Relaxed structures: amorphous Si76B24 oxynitride with 76% N

A learned potential made each cell by melting and quenching, and DFT then relaxed it at 0 K.

A cell of the glass, with its volume free (B10N44O13Si32), relaxed in r2SCAN+rVV10:
99
Lattice="10.2581 0 0 0 10.2581 0 0 0 10.2581" pbc="T T T"
N 1.368 1.959 0.025
O 5.704 3.913 0.064
Si 0.158 8.656 0.185
N 6.141 9.026 0.216
N 3.461 7.637 0.282
N 6.075 6.282 0.47
O 1.155 9.908 0.533
O 7.654 0.837 0.811
Si 7.666 9.448 0.822
B 5.774 4.978 0.945
Si 5.125 7.733 0.852
B 0.484 2.333 1.153
N 3.252 3.492 1.161
Si 0.048 5.401 1.401
B 2.487 7.224 1.383
N 1.702 5.988 1.544
N 0.559 3.758 1.705
N 0.008 8.253 1.836
B 8.401 1.238 1.885
N 9.787 1.488 1.954
Si 2.113 4.425 1.987
B 9.078 7.574 2.224
N 7.857 8.373 2.218
N 5.519 4.708 2.33
N 9.105 6.112 2.406
Si 4.321 3.485 2.477
N 2.416 8.165 2.484
N 5.129 7.825 2.615
B 1.163 8.845 2.597
N 7.665 1.123 3.14
N 5.11 2.317 3.44
O 3.081 4.432 3.376
Si 6.66 7.96 3.376
N 1.145 10.062 3.377
Si 10.124 0.929 3.609
B 5.766 5.347 3.56
Si 3.741 8.257 3.564
Si 8.435 5.323 3.735
Si 6.811 2.4 3.882
N 7.908 3.701 3.982
N 6.948 6.265 3.999
N 3.867 9.885 4.107
Si 4.192 1.294 4.529
O 10.209 2.333 4.46
Si 2.252 0.104 4.617
Si 7.666 0.194 4.557
N 2.532 1.786 4.625
N 6.742 9.04 4.711
N 5.076 5.023 4.78
N 3.291 7.052 4.846
N 9.298 10.089 4.756
Si 3.341 5.212 4.958
N 9.627 5.16 4.961
Si 9.317 3.479 5.151
N 6.876 1.507 5.408
N 0.71 7.54 5.568
Si 6.273 5.824 5.667
Si 9.903 8.871 5.874
N 2.605 4.25 6.057
Si 9.851 6.395 6.12
N 8.614 7.644 6.087
Si 2.294 7.876 6.057
N 2.092 9.622 6.124
N 4.303 1.697 6.238
Si 2.569 2.562 6.265
Si 7.099 8.368 6.283
O 7.349 4.926 6.425
N 5.789 7.251 6.383
Si 5.864 1.796 6.723
N 9.182 3.114 6.836
N 1.181 1.678 7.118
B 1.421 0.078 7.364
B 10.065 2.06 7.448
N 10.224 9.585 7.373
Si 7.788 3.82 7.58
O 10.234 5.785 7.574
Si 4.588 6.952 7.612
N 2.918 7.338 7.576
N 7.243 9.648 7.604
N 6.351 2.892 7.872
N 5.218 5.472 8.264
Si 8.924 10.052 8.317
O 9.261 1.394 8.439
O 4.924 8.34 8.452
N 3.653 2.917 8.65
O 7.3 7.309 8.652
N 2.202 10.05 8.709
Si 5.049 3.762 8.763
Si 6.448 8.714 8.838
O 7.81 4.749 8.916
Si 0.654 5.9 9.043
Si 2.565 8.292 9.061
Si 6.689 5.91 9.158
O 1.686 4.645 9.313
N 1.036 7.555 9.449
Si 2.497 3.24 9.772
B 1.637 0.53 9.857
N 8.89 9.202 9.863
O 9.742 5.675 10.179

A cell of the glass, with its volume free (B10N42O14Si31), relaxed in r2SCAN+rVV10:
97
Lattice="10.1317 0 0 0 10.1317 0 0 0 10.1317" pbc="T T T"
N 6.584 2.163 0.004
Si 7.797 3.708 0.36
B 9.851 1.638 0.484
Si 9.206 6.702 0.608
O 4.123 9.162 0.615
N 3.641 1.719 0.721
N 0.786 6.995 0.732
N 8.99 0.55 0.873
O 0.954 1.905 0.97
N 8.674 5.148 0.969
O 4.083 6.461 1.017
B 6.88 8.203 1.365
Si 4.184 7.961 1.718
N 8.414 7.871 1.792
N 7.666 3.326 2.057
N 4.79 3.862 2.147
B 1.339 1.446 2.237
Si 1.547 6.741 2.239
Si 3.871 2.361 2.272
Si 4.056 5.371 2.272
N 5.853 8.12 2.308
Si 9.259 9.754 2.252
B 8.73 4.419 2.397
N 2.335 5.227 2.591
N 2.646 8.067 2.571
N 0.81 0.156 2.683
O 10.078 3.876 2.681
N 2.243 2.392 2.901
Si 6.204 3.092 2.917
N 5.198 1.661 3.148
Si 1.429 3.899 3.304
Si 8.659 6.916 3.326
O 8.11 9.935 3.336
N 8.182 5.334 3.502
N 4.71 6.355 3.547
N 0.275 6.895 3.459
Si 2.069 9.38 3.535
O 3.416 0.012 3.947
Si 5.783 7.692 4.114
Si 4.88 0.56 4.437
N 7.612 7.681 4.53
N 6.496 3.468 4.583
B 7.486 9.401 4.566
N 5.961 9.399 4.656
Si 7.839 4.443 4.907
N 1.257 8.889 4.936
N 3.854 4.2 5.014
Si 3.971 5.95 5.014
Si 0.976 7.2 5.027
N 1.371 3.923 5.095
O 9.141 3.519 5.196
O 2.406 6.486 5.324
Si 5.165 3.177 5.613
N 8.403 9.853 5.667
B 2.626 4.056 5.785
N 5.084 7 5.795
Si 10.019 9.242 5.848
N 4.758 1.492 5.948
B 0.169 3.777 5.86
Si 8.11 7.062 6.122
N 9.776 7.48 6.161
N 7.602 5.448 6.31
N 0.205 0.341 6.996
Si 8.634 0.69 7.028
N 5.403 3.865 7.138
N 3.153 10.024 7.102
B 4.367 0.722 7.18
O 8.201 2.233 7.151
N 2.811 4.194 7.205
N 0.142 3.919 7.33
O 7.164 7.897 7.339
Si 5.42 7.281 7.384
Si 6.645 4.861 7.677
B 4.097 3.829 7.806
Si 1.635 0.233 7.861
B 3.124 8.829 7.924
Si 8.932 3.304 8.155
Si 1.476 4.583 8.194
O 1.356 6.183 8.322
N 4.364 8.174 8.298
O 5.825 6.077 8.377
N 8.013 0.041 8.48
N 5.022 0.605 8.566
N 1.792 8.759 8.563
O 1.771 1.53 8.783
N 7.732 4.3 8.807
Si 7.871 8.525 8.829
N 4.013 3.19 9.033
Si 0.869 7.461 9.19
N 9.198 7.546 9.199
Si 5.076 9.229 9.45
Si 4.983 1.955 9.67
N 9.101 2.457 9.681
O 1.611 3.937 9.687
Si 7.851 1.119 9.805
Si 2.542 2.572 9.792
N 6.651 8.59 10.056

A cell of the glass, with its volume free (B10N42O14Si31), relaxed in r2SCAN+rVV10:
97
Lattice="10.1502 0 0 0 10.1502 0 0 0 10.1502" pbc="T T T"
N 2.612 7.883 0.031
O 3.171 0.712 0.145
N 1.797 5.458 0.379
Si 6.136 9.863 0.499
Si 7.195 5.767 0.636
Si 8.774 8.064 0.64
Si 0.811 4.087 0.712
N 0.097 8.921 0.659
O 7.509 9.052 0.701
Si 7.145 2.364 0.87
O 1.829 2.803 0.997
N 5.774 1.366 1.075
N 7.136 4.108 1.2
Si 3.292 5.149 1.231
Si 4.182 0.796 1.442
N 4.779 9.28 1.385
Si 3.474 8.167 1.492
O 8.156 1.421 1.809
N 3.974 6.542 1.937
O 10.024 4.399 1.989
B 2.649 2.755 2.126
N 6.807 6.604 2.132
O 8.895 7.644 2.24
Si 0.589 8.651 2.306
N 2.304 9.059 2.466
N 2.898 4.127 2.617
O 0.959 6.986 2.649
N 3.353 1.617 2.662
B 7.023 4.275 2.685
B 9.429 3.507 2.805
B 7.754 7.298 2.917
Si 5.305 6.281 3.004
O 10.031 2.295 3.113
Si 8.915 1.059 3.195
N 8.164 3.842 3.407
N 5.768 4.617 3.355
N 9.836 9.766 3.416
B 2.409 9.227 3.895
B 3.628 1.452 4.205
Si 0.966 6.835 4.241
N 5.037 7.542 4.165
Si 2.779 4.136 4.318
N 7.507 7.774 4.255
B 6.208 8.275 4.545
N 7.896 1.413 4.608
N 3.337 10.018 4.635
N 5.044 1.991 4.71
N 2.419 2.535 4.802
Si 5.432 3.724 4.813
N 1.464 8.387 4.767
N 9.6 6.32 4.862
Si 8.201 3.123 4.964
N 1.772 5.446 5.08
Si 0.119 9.434 5.076
Si 6.34 0.947 5.319
N 4.102 4.687 5.296
Si 4.225 8.645 5.329
N 9.842 3.453 5.435
N 5.847 9.404 5.38
Si 8.414 7.304 5.612
Si 1.018 2.283 5.693
N 6.887 3.903 5.784
Si 0.106 5.071 5.76
N 0.486 0.687 5.9
O 9.229 8.646 6.076
Si 3.189 5.71 6.334
O 3.593 7.33 6.331
N 6.537 1.379 6.976
N 7.73 6.462 6.966
Si 6.851 4.879 7.192
N 0.089 5.365 7.407
N 1.033 2.46 7.471
Si 0.35 0.864 7.605
N 2.604 4.657 7.68
O 3.949 9.939 7.726
Si 5.194 0.864 7.898
N 5.282 4.821 7.917
O 9.01 0.419 8.047
Si 0.973 4.062 8.1
N 3.987 2.118 8.243
Si 8.845 5.97 8.285
Si 7.541 1.007 8.358
Si 3.941 3.808 8.413
N 7.978 4.48 8.425
N 1.434 10.133 8.559
Si 2.967 0.753 8.698
O 0.84 7.267 8.916
N 6.257 0.046 8.984
B 8.642 3.46 9.139
B 5.188 5.272 9.319
N 7.852 2.274 9.462
N 10.074 3.739 9.491
Si 1.258 8.768 9.559
O 5.974 6.241 9.815
N 8.552 6.587 9.933
B 1.774 6.721 9.857
N 4.208 4.489 10.032

A cell of the glass, with its volume free (B10N42O14Si31), relaxed in r2SCAN+rVV10:
97
Lattice="10.2936 0 0 0 10.2936 0 0 0 10.2936" pbc="T T T"
Si 9.917 4.717 0.107
N 0.003 0.883 0.432
Si 1.306 1.978 0.428
Si 5.145 7.525 0.432
N 6.007 6.004 0.508
B 9.891 7.334 0.505
N 0.718 3.561 0.599
N 7.695 1.795 0.696
N 4.678 2.425 0.677
N 0.166 6.093 0.84
O 0.331 8.442 0.813
O 8.477 4.297 0.929
B 7.673 3.176 1.241
Si 10.081 9.825 1.434
N 8.307 9.558 1.462
Si 7.036 5.355 1.772
O 2.592 6.103 1.872
N 4.631 8.042 1.984
N 1.775 2.102 2.068
B 1.079 3.351 2.052
N 6.627 3.637 2.057
Si 7.495 0.6 2.163
Si 5.265 2.434 2.231
Si 1.033 5.881 2.283
O 3.238 10.272 2.444
N 5.83 0.633 2.473
N 7.795 6.45 2.671
Si 3.671 6.843 2.82
Si 4.698 9.634 2.793
N 0.774 4.329 3.044
N 0.544 10.027 2.961
Si 1.969 0.762 3.069
O 4.603 5.673 3.445
N 8.493 0.865 3.549
N 0.392 6.893 3.464
N 4.561 2.916 3.72
Si 8.938 6.717 3.829
N 2.743 7.466 4.117
Si 9.505 9.86 4.084
B 8.77 2.08 4.291
O 7.742 2.963 4.292
Si 4.761 4.458 4.505
B 1.327 7.301 4.471
N 4.647 9.148 4.452
N 8.809 8.315 4.577
N 2.297 1.323 4.659
Si 0.134 4.216 4.68
N 9.012 5.262 4.859
B 3.462 8.386 4.891
N 10.045 2.483 4.968
Si 3.692 2.298 5.095
O 6.194 4.854 5.171
Si 7.686 4.271 5.267
Si 0.865 1.262 5.686
N 3.631 3.982 5.748
N 10.144 10.154 5.654
O 1.15 4.754 5.818
N 0.909 7.579 5.819
Si 9.754 8.438 6.014
Si 4.481 9.837 6.004
N 4.731 1.256 6.066
N 3.157 8.822 6.239
O 7.641 1.134 6.548
N 7.957 3.558 6.781
Si 2.447 4.765 6.791
Si 6.115 1.001 7.06
B 8.3 2.199 7.134
Si 1.958 7.942 7.133
O 5.754 9.598 7.134
N 1.648 1.405 7.179
N 2.642 6.372 7.621
N 9.162 7.929 7.557
O 2.115 3.757 8.032
B 1.963 2.413 8.159
O 7.02 6.167 8.221
N 0.969 9.123 8.197
Si 2.124 0.179 8.441
Si 8.217 3.856 8.408
B 9.789 9.044 8.361
N 8.916 2.259 8.475
O 4.562 5.258 8.519
Si 8.563 6.662 8.547
B 3.675 6.31 8.649
N 5.923 1.121 8.743
N 3.561 9.711 8.721
N 9.319 5.087 8.83
Si 5.156 9.841 8.899
N 8.735 9.855 9.077
N 6.694 3.743 9.242
Si 6.014 5.289 9.23
N 2.18 1.657 9.374
Si 8.926 1.138 9.749
O 3.9 7.191 9.683
Si 5.918 2.341 9.923
N 6.084 8.806 9.949
N 8.616 7.385 10.095
Si 7.816 8.888 10.21

A cell of the glass, with its volume free (B10N44O13Si32), relaxed in r2SCAN+rVV10:
99
Lattice="10.4738 0 0 0 10.4738 0 0 0 10.4738" pbc="T T T"
O 8.545 5.426 0.06
B 4.09 1.28 0.253
Si 10.377 9.525 0.322
B 7.6 9.246 0.959
Si 5.407 7.589 1.104
N 3.654 2.031 1.208
O 5.671 5.969 1.226
Si 2.908 6.363 1.287
N 8.985 9.209 1.325
O 0.875 10.374 1.335
O 3.157 4.764 1.411
N 7.652 3.759 1.597
Si 8.85 5.001 1.691
O 1.428 6.548 1.81
N 6.719 8.426 1.771
N 3.956 7.577 2.021
O 10.257 4.248 2.136
Si 3.561 3.389 2.207
N 9.37 6.492 2.349
N 5.198 3.747 2.588
Si 0.421 5.666 2.681
Si 9.392 8.21 2.682
Si 5.399 5.432 2.773
O 2.891 9.897 2.837
Si 6.656 2.994 2.864
Si 1.29 10.122 2.884
N 6.575 1.348 3.294
N 0.482 8.625 3.272
Si 3.717 8.623 3.348
Si 6.743 8.127 3.504
N 6.649 6.323 3.644
N 2.611 3.313 3.664
O 4.146 5.711 3.763
N 5.302 9.134 3.864
N 1.198 0.97 4.03
N 8.351 8.476 4.05
Si 5.448 0.353 4.24
N 1.032 5.776 4.218
N 7.115 3.91 4.328
B 7.538 1.016 4.427
B 7.452 5.405 4.374
N 8.89 1.152 4.462
Si 10.292 1.873 4.49
Si 1.099 7.532 4.487
O 4.014 1.016 4.598
Si 2.627 1.871 4.614
N 2.78 7.873 4.607
N 10.463 3.471 5.002
Si 1.781 4.248 4.981
Si 3.687 6.487 5.088
O 8.519 5.66 5.186
N 6.645 0.425 5.447
B 6.297 3.818 5.442
B 9.015 8.384 5.359
O 5.012 7.183 5.749
N 10.359 7.861 5.727
Si 9.418 4.457 5.93
N 2.85 5.333 5.984
N 2.243 2.666 6.064
N 8.158 8.728 6.49
N 5.673 4.052 6.558
O 0.071 5.303 6.728
Si 7.157 10.111 6.835
Si 0.144 6.878 7.123
N 8.349 3.859 7.184
Si 5.417 7.388 7.285
Si 2.771 5.674 7.632
N 6.808 6.396 7.572
Si 1.739 2.553 7.664
Si 6.806 4.632 7.652
Si 7.981 7.539 7.651
N 7.907 0.831 7.818
N 5.979 9.09 7.763
N 0.005 2.138 7.926
Si 8.787 2.394 7.94
N 1.603 6.943 7.913
N 4.198 6.596 8.141
N 9.358 6.983 8.335
N 2.256 4.128 8.396
N 1.949 1.191 8.748
B 0.47 1.045 8.812
B 2.874 0.11 9.131
N 2.462 9.3 9.148
O 6.547 4.295 9.247
B 1.366 4.55 9.339
B 4.122 7.142 9.444
Si 1.813 7.853 9.379
Si 5.578 9.611 9.432
Si 8.287 0.637 9.502
N 9.989 0.177 9.559
N 4.356 0.407 9.66
N 8.331 2.401 9.675
Si 9.938 6.422 9.873
N 0.444 5.112 10.021
N 5.167 8.034 9.986
N 2.938 6.761 10.148
N 7.146 10.011 10.238
Si 7.644 3.782 10.327
N 0.308 7.909 10.287
